Relaxed point defects in GaInTe2 (Pbca)

Each is one defect in a periodic cell, named by the atoms that it adds and removes. Nearby atoms may have rearranged, and its site needn't be the most stable one. Unless it was free, the lattice is the bulk crystal's, which may come from another functional.

One Te vacancy (Ga16In16Te31, charge +2), relaxed in r2SCAN+rVV10:
63
Lattice="8.3978 -7.2488 0 8.3978 7.2488 0 0 0 17.3005" pbc="T T T"
Te 7.262 -3.06 1.623
Te 5.299 0.596 1.636
Te 9.391 0.643 1.626
Te 0.999 0.71 1.621
Te 7.275 4.175 1.631
Te 11.595 4.255 1.599
Te 13.718 0.542 1.659
Ga 7.348 -5.408 2.925
Ga 5.215 -1.816 2.881
Ga 7.319 1.811 2.926
Ga 14.116 -1.594 3.113
In 11.562 1.815 3.095
In 9.47 5.44 3.073
In 9.059 -1.625 3.24
In 3.154 1.421 3.263
In 7.363 -5.421 5.545
In 5.231 -1.806 5.514
In 7.363 1.825 5.547
In 13.672 -1.792 5.694
Ga 11.531 1.81 5.705
Ga 9.478 5.431 5.705
Ga 9.461 -1.816 5.826
Ga 3.138 1.777 5.855
Te 11.493 4.183 6.918
Te 11.491 -3.072 6.95
Te 7.384 -2.969 6.981
Te 1.081 0.536 6.968
Te 5.219 0.633 6.997
Te 9.517 0.574 6.956
Te 13.58 0.704 6.997
Te 7.465 4.265 7.002
Te 9.383 -4.289 10.323
Te 5.309 -4.184 10.346
Te 3.214 -0.663 10.318
Te 11.612 -0.666 10.324
Te 9.382 2.956 10.323
Te 5.306 3.066 10.349
Te 7.284 -0.557 10.353
Te 15.684 -0.558 10.352
Ga 7.324 -5.433 11.567
Ga 5.263 -1.812 11.563
Ga 13.666 -1.81 11.567
Ga 7.323 1.815 11.569
In 9.431 -1.825 11.743
In 3.16 1.795 11.748
In 11.558 1.8 11.743
In 9.437 5.42 11.74
In 7.369 -5.441 14.18
In 5.225 -1.829 14.172
In 13.631 -1.823 14.175
In 7.341 1.807 14.182
Ga 9.466 -1.806 14.352
Ga 3.119 1.816 14.359
Ga 11.518 1.803 14.359
Ga 9.47 5.438 14.352
Te 5.18 -4.296 15.596
Te 9.515 -4.168 15.588
Te 7.404 -0.666 15.59
Te 15.816 -0.662 15.592
Te 3.087 -0.558 15.574
Te 11.486 -0.569 15.581
Te 5.162 2.974 15.615
Te 9.5 3.063 15.572

One Te vacancy (Ga16In16Te31, charge -2), relaxed in r2SCAN+rVV10:
63
Lattice="8.3978 -7.2488 0 8.3978 7.2488 0 0 0 17.3005" pbc="T T T"
Te 7.127 -3.113 1.734
Te 7.482 4.1 1.717
Te 11.603 4.224 1.749
Te 13.634 0.227 1.776
Te 9.437 0.364 1.773
Te 5.206 0.702 1.795
Te 1.099 0.799 1.773
Ga 13.496 -2.409 2.82
Ga 7.234 -5.575 2.867
Ga 5.211 -1.732 2.936
Ga 7.415 1.691 2.902
In 11.56 -4.437 2.951
In 9.593 -2.298 3.03
In 11.575 1.68 3.112
In 9.472 5.535 3.114
In 7.316 -5.417 5.492
In 13.623 -1.809 5.456
In 5.246 -1.747 5.543
In 7.405 1.864 5.52
Ga 3.157 2.022 5.516
Ga 9.457 -1.811 5.66
Ga 11.538 1.785 5.732
Ga 9.458 5.478 5.717
Te 1.169 0.651 6.817
Te 5.144 0.761 6.873
Te 11.487 4.196 6.908
Te 7.377 -2.965 6.97
Te 11.477 -2.993 7.038
Te 9.5 0.575 6.961
Te 13.594 0.665 6.99
Te 7.432 4.319 6.983
Te 9.378 -4.287 10.337
Te 3.217 -0.661 10.338
Te 11.618 -0.65 10.333
Te 5.31 -4.171 10.378
Te 7.275 -0.549 10.355
Te 15.699 -0.545 10.357
Te 9.38 2.966 10.353
Te 5.313 3.071 10.364
Ga 7.33 -5.429 11.601
Ga 5.268 -1.801 11.606
Ga 13.674 -1.798 11.58
Ga 7.319 1.816 11.599
In 9.432 -1.814 11.749
In 3.16 1.805 11.766
In 11.561 1.801 11.769
In 9.436 5.431 11.776
In 7.362 -5.451 14.216
In 5.235 -1.816 14.221
In 13.648 -1.816 14.192
In 7.355 1.798 14.216
Ga 9.46 -1.796 14.362
Ga 3.126 1.817 14.383
Ga 11.526 1.81 14.372
Ga 9.47 5.449 14.389
Te 5.178 -4.296 15.631
Te 9.516 -4.159 15.61
Te 7.419 -0.661 15.649
Te 3.09 -0.551 15.626
Te 11.489 -0.572 15.594
Te 5.172 2.98 15.641
Te 9.515 3.061 15.6
Te 15.814 -0.662 15.65

One Te vacancy (Ga16In16Te31, charge +1, atomic moments summing to 0.6 μB), relaxed in r2SCAN+rVV10:
63
Lattice="8.3978 -7.2488 0 8.3978 7.2488 0 0 0 17.3005" pbc="T T T"
Te 11.62 4.283 1.64
Te 13.667 0.427 1.733
Te 1.06 0.798 1.732
Te 7.33 4.14 1.743
Te 7.287 -3.016 1.758
Te 9.457 0.428 1.755
Te 5.17 0.753 1.806
Ga 7.294 -5.443 2.893
Ga 5.217 -1.716 2.915
Ga 7.386 1.702 2.92
In 9.73 -2.161 3.1
Ga 13.825 -1.858 3.091
In 11.549 1.815 3.085
In 3.057 2.409 3.112
In 9.51 5.532 3.085
In 7.335 -5.441 5.507
In 5.208 -1.785 5.527
In 7.38 1.789 5.525
In 13.545 -1.878 5.72
Ga 11.524 1.823 5.698
Ga 3.129 1.864 5.734
Ga 9.487 5.44 5.699
Ga 9.511 -1.87 5.763
Te 7.386 -2.972 6.926
Te 9.524 0.531 6.91
Te 1.103 0.568 6.9
Te 5.176 0.678 6.945
Te 11.483 4.183 6.944
Te 7.448 4.262 6.942
Te 13.566 0.663 6.955
Te 11.445 -3.095 7.129
Te 9.366 -4.293 10.319
Te 5.304 -4.191 10.337
Te 3.209 -0.669 10.308
Te 11.61 -0.656 10.329
Te 7.273 -0.557 10.336
Te 15.685 -0.557 10.338
Te 9.372 2.951 10.305
Te 5.309 3.062 10.349
Ga 7.314 -5.439 11.571
Ga 5.26 -1.816 11.559
Ga 13.668 -1.808 11.56
Ga 7.325 1.81 11.57
In 9.422 -1.823 11.731
In 3.152 1.794 11.735
In 11.549 1.811 11.748
In 9.43 5.414 11.735
In 7.362 -5.45 14.188
In 5.225 -1.832 14.175
In 13.635 -1.827 14.168
In 7.342 1.798 14.187
Ga 9.446 -1.807 14.341
Ga 3.115 1.813 14.348
Ga 9.465 5.425 14.349
Ga 11.515 1.806 14.367
Te 5.179 -4.297 15.605
Te 9.513 -4.167 15.577
Te 7.397 -0.665 15.603
Te 15.815 -0.67 15.597
Te 3.079 -0.56 15.567
Te 11.477 -0.58 15.56
Te 5.157 2.971 15.604
Te 9.496 3.057 15.583

One Te vacancy (Ga16In16Te31, charge -1, atomic moments summing to 0.6 μB), relaxed in r2SCAN+rVV10:
63
Lattice="8.3978 -7.2488 0 8.3978 7.2488 0 0 0 17.3005" pbc="T T T"
Te 7.18 -3.088 1.747
Te 9.44 0.397 1.747
Te 7.381 4.133 1.728
Te 11.604 4.251 1.687
Te 13.628 0.262 1.76
Te 5.201 0.719 1.787
Te 1.11 0.844 1.781
Ga 7.238 -5.55 2.873
Ga 13.463 -2.29 2.891
Ga 5.2 -1.729 2.926
Ga 7.406 1.712 2.889
In 3.217 2.712 2.992
In 9.616 -2.213 3.068
In 11.569 1.734 3.079
In 9.474 5.542 3.079
In 7.32 -5.438 5.488
In 5.22 -1.758 5.529
In 13.588 -1.848 5.525
In 7.394 1.83 5.5
Ga 3.152 1.971 5.563
Ga 9.522 -1.861 5.718
Ga 11.535 1.803 5.693
Ga 9.474 5.47 5.685
Te 1.156 0.627 6.826
Te 7.388 -2.967 6.923
Te 9.512 0.547 6.909
Te 5.158 0.732 6.884
Te 11.48 4.186 6.911
Te 7.442 4.298 6.938
Te 13.576 0.648 6.951
Te 11.484 -3.046 7.092
Te 9.372 -4.293 10.345
Te 3.218 -0.662 10.336
Te 9.378 2.961 10.348
Te 5.313 -4.177 10.376
Te 11.619 -0.653 10.352
Te 7.281 -0.549 10.359
Te 15.696 -0.546 10.361
Te 5.317 3.07 10.373
Ga 7.326 -5.433 11.609
Ga 5.27 -1.803 11.598
Ga 13.68 -1.801 11.59
Ga 7.323 1.815 11.605
In 9.428 -1.819 11.756
In 3.16 1.803 11.765
In 11.559 1.808 11.771
In 9.437 5.428 11.768
In 7.366 -5.45 14.223
In 5.235 -1.823 14.214
In 13.649 -1.819 14.201
In 7.351 1.801 14.221
Ga 9.461 -1.799 14.366
Ga 3.123 1.821 14.38
Ga 11.525 1.815 14.379
Ga 9.47 5.442 14.382
Te 5.181 -4.297 15.635
Te 9.519 -4.159 15.615
Te 7.413 -0.664 15.642
Te 15.822 -0.664 15.648
Te 3.088 -0.552 15.61
Te 11.489 -0.567 15.591
Te 5.166 2.977 15.644
Te 9.51 3.063 15.606

One Ga vacancy (Ga15In16Te32, charge -3), relaxed in r2SCAN+rVV10:
63
Lattice="8.3978 -7.2488 0 8.3978 7.2488 0 0 0 17.3005" pbc="T T T"
Te 11.647 -2.964 1.738
Te 13.698 0.597 1.74
Te 1.01 0.699 1.729
Te 7.285 4.172 1.743
Te 11.581 4.274 1.729
Te 7.284 -3.06 1.784
Te 5.391 0.561 1.794
Te 9.312 0.686 1.776
Ga 5.223 -1.772 2.944
Ga 13.744 -1.798 2.927
Ga 7.333 -5.443 2.954
In 9.47 -1.746 3.123
In 3.26 1.786 3.126
In 11.49 1.783 3.119
In 9.365 5.444 3.113
In 7.341 1.883 4.315
In 7.364 -5.436 5.566
In 13.719 -1.83 5.556
In 5.215 -1.73 5.562
Ga 9.503 -1.759 5.737
Ga 3.217 1.78 5.742
Ga 11.455 1.769 5.733
Ga 9.397 5.421 5.74
Te 11.512 -3.066 6.929
Te 7.419 -2.954 6.939
Te 1.141 0.571 6.934
Te 9.388 0.603 6.857
Te 5.305 0.721 6.903
Te 11.469 4.18 6.918
Te 13.562 0.667 6.96
Te 7.425 4.221 6.953
Te 3.214 -0.666 10.337
Te 11.614 -0.665 10.337
Te 15.685 -0.563 10.338
Te 9.371 2.957 10.337
Te 9.375 -4.287 10.355
Te 5.31 -4.179 10.392
Te 7.283 -0.557 10.366
Te 5.305 3.065 10.366
Ga 7.326 -5.459 11.607
Ga 5.264 -1.798 11.607
Ga 13.674 -1.806 11.598
Ga 7.319 1.813 11.598
In 9.433 -1.814 11.771
In 3.161 1.796 11.772
In 11.544 1.797 11.77
In 9.424 5.424 11.77
In 7.36 -5.479 14.223
In 5.233 -1.818 14.22
In 13.638 -1.823 14.221
In 7.356 1.797 14.218
Ga 9.468 -1.801 14.384
Ga 3.13 1.806 14.387
Ga 11.516 1.807 14.385
Ga 9.457 5.438 14.39
Te 5.179 -4.289 15.631
Te 9.509 -4.179 15.606
Te 3.083 -0.562 15.626
Te 11.484 -0.559 15.627
Te 5.18 2.952 15.649
Te 9.506 3.059 15.621
Te 7.415 -0.667 15.65
Te 15.812 -0.677 15.68

One Ga vacancy (Ga15In16Te32, charge -2, atomic moments summing to 0.6 μB), relaxed in r2SCAN+rVV10:
63
Lattice="8.3978 -7.2488 0 8.3978 7.2488 0 0 0 17.3005" pbc="T T T"
Te 11.637 -2.962 1.679
Te 13.72 0.581 1.701
Te 0.989 0.692 1.678
Te 11.59 4.279 1.67
Te 7.283 -3.061 1.764
Te 5.421 0.6 1.973
Te 9.281 0.728 1.975
Te 7.281 4.102 1.987
Ga 7.334 -5.444 2.948
Ga 5.214 -1.819 2.946
Ga 13.669 -1.774 2.949
In 9.484 -1.813 3.127
In 3.169 1.821 3.121
In 11.584 1.822 3.123
In 9.447 5.486 3.118
In 7.353 1.833 4.324
In 7.363 -5.434 5.571
In 5.205 -1.801 5.555
In 13.645 -1.783 5.562
Ga 9.509 -1.81 5.733
Ga 3.14 1.814 5.734
Ga 11.524 1.809 5.734
Ga 9.467 5.455 5.728
Te 9.36 0.637 6.69
Te 5.343 0.76 6.703
Te 7.432 4.131 6.716
Te 11.505 -3.061 6.983
Te 7.42 -2.956 6.96
Te 1.122 0.567 6.977
Te 13.575 0.671 7.01
Te 11.474 4.19 6.977
Te 3.224 -0.661 10.339
Te 11.605 -0.662 10.342
Te 9.368 2.958 10.328
Te 9.376 -4.291 10.36
Te 5.309 -4.18 10.391
Te 7.282 -0.553 10.351
Te 15.683 -0.575 10.368
Te 5.311 3.063 10.357
Ga 7.323 -5.454 11.606
Ga 5.274 -1.799 11.605
Ga 13.658 -1.818 11.601
Ga 7.32 1.811 11.596
In 9.422 -1.815 11.772
In 3.168 1.8 11.774
In 11.541 1.803 11.771
In 9.44 5.416 11.77
In 7.356 -5.47 14.218
In 5.243 -1.816 14.219
In 13.625 -1.834 14.218
In 7.355 1.794 14.213
Ga 9.456 -1.797 14.385
Ga 3.133 1.813 14.387
Ga 11.512 1.814 14.383
Ga 9.472 5.429 14.387
Te 5.178 -4.29 15.628
Te 9.506 -4.178 15.6
Te 15.813 -0.688 15.649
Te 3.091 -0.557 15.621
Te 11.475 -0.553 15.621
Te 9.498 3.057 15.627
Te 7.414 -0.659 15.666
Te 5.186 2.952 15.655

One In vacancy (Ga16In15Te32, charge -1), loosely relaxed in r2SCAN+rVV10:
63
Lattice="8.3978 -7.2488 0 8.3978 7.2488 0 0 0 17.3005" pbc="T T T"
Te 9.505 0.74 1.607
Te 7.384 -3.127 1.668
Te 11.72 -2.96 1.658
Te 7.433 4.334 1.682
Te 11.636 4.377 1.691
Te 13.966 0.647 1.765
Te 5.331 0.665 1.786
Ga 13.698 -1.788 2.818
Ga 5.403 -1.737 2.798
Te 1.661 1.058 2.799
Ga 7.409 1.872 2.791
In 9.554 -1.769 2.929
In 11.688 1.87 3.048
Ga 7.481 -5.341 3.157
In 9.528 5.499 3.257
Ga 2.699 1.596 5.293
In 5.207 -1.927 5.396
In 13.636 -1.864 5.421
In 7.333 1.829 5.392
Ga 9.331 -1.795 5.53
In 7.192 -5.412 5.742
Ga 11.476 1.775 5.668
Ga 9.361 5.308 5.85
Te 11.342 -3.265 6.506
Te 4.923 0.683 6.494
Te 9.431 0.52 6.864
Te 7.366 -2.872 7.012
Te 0.993 0.48 7.005
Te 13.421 0.533 7.007
Te 11.495 4.12 6.953
Te 7.279 4.173 7.026
Te 9.379 -4.286 10.345
Te 3.223 -0.663 10.338
Te 9.358 2.947 10.342
Te 5.305 -4.182 10.375
Te 11.591 -0.699 10.353
Te 15.661 -0.567 10.386
Te 7.271 -0.549 10.387
Te 5.291 3.057 10.382
Ga 7.322 -5.435 11.596
Ga 5.259 -1.811 11.616
Ga 13.647 -1.824 11.627
Ga 7.31 1.814 11.625
In 9.417 -1.834 11.799
In 3.15 1.794 11.785
In 11.546 1.791 11.754
In 9.435 5.421 11.756
In 7.363 -5.441 14.205
In 5.232 -1.822 14.232
In 13.633 -1.83 14.241
In 7.348 1.797 14.236
Ga 9.459 -1.81 14.413
Ga 3.134 1.816 14.396
Ga 11.52 1.801 14.363
Ga 9.479 5.446 14.366
Te 5.172 -4.298 15.625
Te 9.512 -4.198 15.624
Te 15.839 -0.651 15.632
Te 3.075 -0.549 15.629
Te 11.491 -0.549 15.618
Te 9.516 3.075 15.586
Te 7.409 -0.67 15.665
Te 5.185 2.958 15.666

One interstitial Te atom (Ga16In16Te33, charge -2), loosely relaxed in r2SCAN+rVV10:
65
Lattice="8.3978 -7.2488 0 8.3978 7.2488 0 0 0 17.3005" pbc="T T T"
Te 5.018 0.421 1.231
Te 7.327 4.365 1.421
Te 9.414 0.637 1.516
Te 0.937 0.641 1.742
Te 7.263 -3.05 1.802
Te 13.629 0.59 1.78
Te 11.564 4.277 1.811
Te 11.63 -3.027 1.852
Ga 7.102 1.816 2.135
Ga 13.763 -1.825 2.916
Ga 5.224 -1.673 2.909
Ga 7.303 -5.458 2.976
In 9.419 -1.715 3.129
In 3.232 1.679 3.221
In 11.413 1.84 3.259
In 9.356 5.38 3.264
Te 6.299 1.691 4.529
In 8.85 2.697 5.056
In 13.904 -2.029 5.53
In 5.288 -1.437 5.539
In 7.336 -5.392 5.582
Ga 9.518 -1.657 5.733
Ga 3.117 1.719 5.885
Ga 11.683 1.675 5.875
Ga 9.471 5.637 5.925
Te 11.55 -3.026 6.814
Te 11.608 4.215 6.828
Te 7.406 -2.849 6.858
Te 13.72 0.527 7.037
Te 9.555 0.598 7.076
Te 1.019 0.742 7.154
Te 7.569 4.342 7.227
Te 4.96 0.629 7.409
Te 9.317 -4.257 10.321
Te 5.237 -4.185 10.321
Te 11.561 -0.67 10.325
Te 7.22 -0.573 10.344
Te 9.339 2.934 10.335
Te 3.099 -0.702 10.35
Te 15.617 -0.538 10.365
Te 5.247 3.076 10.35
Ga 7.258 -5.411 11.566
Ga 5.188 -1.823 11.561
Ga 13.604 -1.807 11.581
Ga 7.264 1.801 11.552
In 3.089 1.792 11.724
In 9.373 -1.811 11.75
In 11.514 1.787 11.755
In 9.327 5.396 11.758
In 7.291 -5.412 14.172
In 5.151 -1.835 14.167
In 13.585 -1.811 14.182
In 7.29 1.789 14.162
Ga 3.046 1.808 14.333
Ga 9.316 5.416 14.34
Ga 9.412 -1.814 14.357
Ga 11.485 1.807 14.365
Te 2.96 -0.59 15.51
Te 5.117 -4.273 15.63
Te 9.452 -4.179 15.592
Te 7.343 -0.68 15.584
Te 11.436 -0.572 15.582
Te 15.728 -0.606 15.613
Te 5.109 2.961 15.578
Te 9.441 3.042 15.566

One interstitial Te atom (Ga16In16Te33, charge -1, atomic moments summing to 0.6 μB), relaxed in r2SCAN+rVV10:
65
Lattice="8.3978 -7.2488 0 8.3978 7.2488 0 0 0 17.3005" pbc="T T T"
Te 5.015 0.405 1.201
Te 7.33 4.37 1.408
Te 9.454 0.642 1.469
Te 7.267 -3.033 1.782
Te 11.625 -3.001 1.836
Te 0.919 0.621 1.791
Te 13.618 0.604 1.835
Te 11.552 4.265 1.821
Ga 7.143 1.801 2.01
Ga 13.768 -1.842 2.918
Ga 5.225 -1.68 2.912
Ga 7.29 -5.418 2.988
In 9.412 -1.694 3.114
In 3.236 1.702 3.166
In 11.38 1.834 3.268
In 9.342 5.359 3.254
Te 6.347 1.648 4.4
In 8.711 2.583 5.34
In 13.874 -1.941 5.536
In 5.304 -1.448 5.548
In 7.372 -5.338 5.573
Ga 9.516 -1.655 5.723
Ga 3.204 1.74 5.835
Ga 11.631 1.755 5.909
Ga 9.478 5.55 5.919
Te 11.548 -3.017 6.804
Te 7.427 -2.834 6.89
Te 11.622 4.248 6.908
Te 13.716 0.591 6.989
Te 1.08 0.701 7.039
Te 9.6 0.552 7.181
Te 7.514 4.382 7.269
Te 5.04 0.668 7.374
Te 9.313 -4.274 10.302
Te 5.235 -4.184 10.322
Te 3.105 -0.694 10.344
Te 11.568 -0.679 10.342
Te 9.333 2.93 10.336
Te 7.215 -0.581 10.358
Te 15.612 -0.527 10.378
Te 5.243 3.07 10.355
Ga 7.255 -5.395 11.575
Ga 5.178 -1.826 11.568
Ga 13.612 -1.818 11.587
Ga 7.258 1.798 11.56
In 9.372 -1.83 11.745
In 3.081 1.793 11.726
In 9.334 5.398 11.741
In 11.513 1.789 11.754
In 7.284 -5.403 14.18
In 5.14 -1.847 14.175
In 13.577 -1.827 14.182
In 7.285 1.784 14.168
Ga 3.037 1.798 14.336
Ga 9.32 5.411 14.323
Ga 9.411 -1.826 14.354
Ga 11.479 1.804 14.364
Te 2.949 -0.598 15.51
Te 5.105 -4.282 15.643
Te 9.45 -4.186 15.6
Te 7.341 -0.689 15.576
Te 11.435 -0.578 15.57
Te 15.726 -0.613 15.588
Te 5.102 2.95 15.582
Te 9.435 3.045 15.56

One interstitial Ga atom (Ga17In16Te32, charge +3), relaxed in r2SCAN+rVV10:
65
Lattice="8.3978 -7.2488 0 8.3978 7.2488 0 0 0 17.3005" pbc="T T T"
Ga 5.229 2.959 0.418
Te 7.3 -3.112 1.646
Te 1.017 0.685 1.64
Te 11.587 4.225 1.614
Te 13.712 0.526 1.709
Te 9.355 0.668 1.661
Te 11.672 -2.977 1.835
Te 5.293 0.659 1.911
Te 7.24 4.158 1.882
Ga 7.341 -5.48 2.934
Ga 5.25 -1.985 2.878
Ga 13.674 -1.719 3.124
Ga 7.437 1.775 3.128
In 11.557 1.775 3.12
In 9.595 5.542 3.138
In 9.27 -1.736 3.156
In 3.028 1.808 3.309
In 7.365 -5.44 5.547
In 5.231 -1.748 5.514
In 13.635 -1.766 5.721
In 7.395 1.816 5.723
Ga 11.542 1.797 5.731
Ga 9.509 -1.819 5.786
Ga 9.435 5.443 5.775
Ga 3.097 1.804 5.9
Te 7.393 -2.946 6.909
Te 11.5 4.198 6.886
Te 11.475 -3.057 7.042
Te 1.058 0.542 7.02
Te 9.563 0.537 7.004
Te 5.181 0.63 7.029
Te 13.593 0.727 7.031
Te 7.433 4.299 7.056
Te 9.35 -4.278 10.279
Te 5.309 -4.182 10.349
Te 3.214 -0.701 10.287
Te 7.293 -0.589 10.309
Te 11.598 -0.642 10.307
Te 15.697 -0.547 10.33
Te 9.419 2.967 10.269
Te 5.315 3.065 10.391
Ga 13.662 -1.769 11.504
Ga 7.381 1.788 11.471
Ga 7.322 -5.432 11.563
Ga 5.272 -1.81 11.555
In 3.112 1.769 11.645
In 9.437 -1.832 11.725
In 11.561 1.812 11.749
In 9.431 5.412 11.721
In 13.633 -1.572 14.103
In 7.605 1.658 14.067
In 7.351 -5.439 14.178
In 5.24 -1.83 14.16
Ga 2.915 1.688 14.249
Ga 9.474 -1.819 14.34
Ga 9.448 5.416 14.333
Ga 11.531 1.829 14.368
Te 5.189 2.941 15.104
Te 5.187 -4.284 15.612
Te 9.511 -4.178 15.593
Te 7.413 -0.684 15.622
Te 15.829 -0.663 15.628
Te 3.081 -0.586 15.578
Te 11.465 -0.551 15.607
Te 9.505 3.071 15.606

One interstitial Ga atom (Ga17In16Te32, charge +1), relaxed in r2SCAN+rVV10:
65
Lattice="8.3978 -7.2488 0 8.3978 7.2488 0 0 0 17.3005" pbc="T T T"
Ga 3.155 1.799 0.03
Te 7.271 -3.064 1.747
Te 13.713 0.545 1.747
Te 9.364 0.646 1.715
Te 7.293 4.187 1.735
Te 11.604 4.294 1.697
Te 11.608 -2.959 1.832
Te 5.297 0.565 1.88
Te 0.979 0.662 1.862
Ga 7.273 -5.406 3.016
Ga 5.245 -1.866 3.012
Ga 13.719 -1.803 3.011
Ga 7.37 1.847 3.006
In 11.552 1.819 3.122
In 9.375 -1.787 3.188
In 9.445 5.383 3.193
In 3.153 1.839 3.359
In 7.353 -5.418 5.62
In 5.227 -1.818 5.62
In 13.65 -1.801 5.617
In 7.365 1.834 5.613
Ga 11.523 1.808 5.732
Ga 9.461 -1.82 5.792
Ga 9.474 5.419 5.799
Ga 3.126 1.81 5.937
Te 7.41 -2.962 7.034
Te 11.492 -3.027 7.035
Te 1.073 0.535 7.032
Te 9.518 0.564 6.975
Te 13.561 0.673 7.003
Te 11.484 4.156 6.998
Te 7.415 4.285 7.039
Te 5.215 0.641 7.053
Te 9.347 -4.261 10.262
Te 5.298 -4.195 10.315
Te 3.215 -0.718 10.261
Te 7.292 -0.558 10.276
Te 11.615 -0.642 10.279
Te 15.687 -0.551 10.28
Te 9.41 2.938 10.284
Te 5.359 3.092 10.283
Ga 7.318 -5.445 11.514
Ga 5.292 -1.815 11.508
Ga 13.668 -1.786 11.504
In 3.17 1.8 11.533
Ga 7.348 1.798 11.504
In 9.437 -1.8 11.684
In 11.566 1.798 11.741
In 9.412 5.41 11.676
In 7.317 -5.491 14.122
In 5.316 -1.857 14.111
In 13.639 -1.752 14.108
Ga 3.136 1.812 14.113
In 7.433 1.755 14.108
Ga 9.48 -1.74 14.292
Ga 9.407 5.414 14.28
Ga 11.533 1.826 14.352
Te 9.521 -4.178 15.412
Te 3.098 -0.565 15.402
Te 5.198 2.963 15.425
Te 5.2 -4.282 15.593
Te 7.426 -0.665 15.598
Te 15.816 -0.669 15.599
Te 11.5 -0.556 15.568
Te 9.505 3.076 15.562

One interstitial Ga atom (Ga17In16Te32, charge +2, atomic moments summing to 0.6 μB), relaxed in r2SCAN+rVV10:
65
Lattice="8.3978 -7.2488 0 8.3978 7.2488 0 0 0 17.3005" pbc="T T T"
Ga 5.236 2.961 0.415
Te 7.3 -3.095 1.689
Te 13.705 0.551 1.723
Te 0.997 0.677 1.67
Te 9.362 0.67 1.691
Te 11.599 4.259 1.656
Te 11.611 -2.94 1.83
Te 5.302 0.576 1.886
Te 7.303 4.202 1.871
Ga 7.336 -5.46 2.949
Ga 5.261 -1.966 2.961
Ga 13.673 -1.733 3.074
Ga 7.404 1.794 3.086
In 11.553 1.809 3.131
In 9.299 -1.735 3.193
In 9.574 5.535 3.184
In 3.066 1.809 3.254
In 7.372 -5.432 5.563
In 5.234 -1.812 5.586
In 13.636 -1.77 5.673
In 7.385 1.821 5.684
Ga 11.53 1.811 5.743
Ga 9.473 -1.815 5.811
Ga 9.474 5.45 5.805
Ga 3.108 1.81 5.852
Te 11.484 -3.055 7.02
Te 7.406 -2.976 6.992
Te 1.084 0.563 7.027
Te 5.179 0.636 7.014
Te 9.544 0.554 7.011
Te 13.587 0.71 7.018
Te 11.488 4.175 6.974
Te 7.426 4.304 7.037
Te 9.346 -4.274 10.276
Te 3.218 -0.712 10.275
Te 7.289 -0.594 10.294
Te 11.594 -0.644 10.286
Te 15.707 -0.547 10.305
Te 9.415 2.971 10.266
Te 5.308 -4.193 10.362
Te 5.314 3.065 10.389
Ga 13.667 -1.757 11.489
Ga 7.383 1.781 11.465
Ga 7.329 -5.443 11.564
Ga 5.273 -1.811 11.555
In 3.104 1.759 11.629
In 9.437 -1.828 11.718
In 11.55 1.801 11.746
In 9.429 5.414 11.718
In 13.636 -1.579 14.082
In 7.593 1.657 14.055
In 7.355 -5.448 14.181
In 5.241 -1.827 14.163
Ga 2.92 1.686 14.222
Ga 9.473 -1.822 14.335
Ga 9.45 5.419 14.333
Ga 11.523 1.819 14.365
Te 5.183 2.939 15.029
Te 5.183 -4.287 15.602
Te 9.518 -4.186 15.583
Te 7.418 -0.684 15.619
Te 15.822 -0.672 15.627
Te 3.08 -0.58 15.573
Te 11.47 -0.561 15.598
Te 9.499 3.067 15.597

One interstitial In atom (Ga16In17Te32, charge +3), relaxed in r2SCAN+rVV10:
65
Lattice="8.3978 -7.2488 0 8.3978 7.2488 0 0 0 17.3005" pbc="T T T"
In 3.147 1.828 0.039
Te 13.713 0.549 1.747
Te 9.357 0.648 1.737
Te 11.594 4.256 1.727
Te 7.268 -3.053 1.779
Te 7.305 4.194 1.764
Te 11.602 -3.01 1.97
Te 5.228 0.596 1.996
Te 1.04 0.701 1.98
Ga 7.248 -5.392 3.038
Ga 5.217 -1.892 3.03
Ga 13.75 -1.775 3.036
Ga 7.38 1.861 3.035
In 9.339 -1.76 3.244
In 11.554 1.779 3.168
In 9.467 5.358 3.231
In 3.153 1.844 3.563
In 5.213 -1.795 5.643
In 13.63 -1.801 5.649
In 7.359 -5.432 5.654
In 7.355 1.824 5.652
Ga 11.525 1.79 5.778
Ga 9.473 5.433 5.843
Ga 9.47 -1.821 5.856
Ga 3.122 1.812 6.115
Te 7.391 -2.956 7.035
Te 9.508 0.562 7.018
Te 13.57 0.667 7.041
Te 11.484 4.156 7.005
Te 7.407 4.291 7.046
Te 11.494 -2.998 7.115
Te 1.043 0.523 7.106
Te 5.24 0.629 7.126
Te 9.327 -4.252 10.188
Te 3.216 -0.758 10.178
Te 5.381 3.102 10.205
Te 5.306 -4.191 10.272
Te 7.312 -0.567 10.285
Te 11.619 -0.641 10.279
Te 15.692 -0.566 10.272
Te 9.412 2.951 10.25
In 3.175 1.786 11.36
Ga 7.346 1.819 11.45
Ga 7.324 -5.44 11.456
Ga 5.28 -1.813 11.451
Ga 13.671 -1.808 11.464
In 9.435 5.416 11.65
In 9.456 -1.829 11.662
In 11.572 1.819 11.71
Ga 3.139 1.796 13.92
In 7.285 -5.506 14.071
In 5.332 -1.871 14.064
In 13.615 -1.733 14.076
In 7.468 1.749 14.061
Ga 9.509 -1.721 14.273
Ga 11.544 1.855 14.319
Ga 9.383 5.396 14.263
Te 9.57 -4.217 15.281
Te 3.097 -0.514 15.288
Te 5.153 2.92 15.297
Te 7.432 -0.668 15.55
Te 11.508 -0.53 15.549
Te 9.508 3.073 15.549
Te 5.212 -4.27 15.572
Te 15.801 -0.671 15.567
